Relaxed structures from a DFT study of the gas-phase ligand exchange TaBr5 + Al(CH3)3 → Ta(CH3)Br4 + Al(CH3)2Br

They can include metastable forms and fragments. Learned potentials proposed many of the starting structures.

A free molecule (4 Br, 1 C, 3 H and 1 Ta atoms, singlet), relaxed in ωB97X-D3(BJ):
9
pbc="F F F"
Ta 0.421 -0.238 -0.707
Br -0.658 0.197 -2.835
Br 1.523 1.958 -0.758
Br 2.53 -1.389 -0.424
Br -0.843 -2.336 -0.446
C -0.588 0.392 1.065
H -0.271 1.371 1.441
H -0.449 -0.376 1.843
H -1.665 0.42 0.821

The products' complex (1 Al, 5 Br, 3 C, 9 H and 1 Ta atoms, singlet), relaxed in ωB97X-D3(BJ):
19
pbc="F F F"
Ta 0.864 -1.584 -0.937
Br 2.124 -1.801 1.157
Br 1.636 1.043 -0.885
Br -0.59 -0.923 -2.798
Br -1.117 -0.658 0.632
Br 2.67 -2.334 -2.334
Al -0.249 1.633 0.539
C 0.455 2.023 2.304
H 1.028 2.966 2.311
H 1.129 1.22 2.645
H -0.353 2.121 3.049
C -0.102 -3.474 -0.719
H -0.286 -3.866 -1.732
H 0.584 -4.157 -0.193
H -1.057 -3.442 -0.177
C -1.492 2.651 -0.546
H -1.089 3.649 -0.789
H -1.7 2.134 -1.498
H -2.456 2.801 -0.029

An intermediate (1 Al, 5 Br, 3 C, 9 H and 1 Ta atoms, singlet), relaxed in ωB97X-D3(BJ):
19
pbc="F F F"
Ta -0.237 -0.189 -2.309
Br -0.252 2.124 -0.969
Br -0.249 -2.186 -3.707
Br -2.594 -0.449 -1.676
Br 2.213 -0.113 -2.2
Br -0.548 1.312 -4.202
Al 0.05 0.539 0.809
C 1.839 0.779 1.534
H 2.619 0.771 0.757
H 1.909 1.745 2.063
H 2.087 -0.007 2.269
C 0.064 -1.307 -0.258
H 1.043 -1.497 0.21
H 0.033 -2.084 -1.047
H -0.756 -1.624 0.407
C -1.56 0.54 1.902
H -1.536 -0.263 2.659
H -1.648 1.494 2.449
H -2.479 0.414 1.308
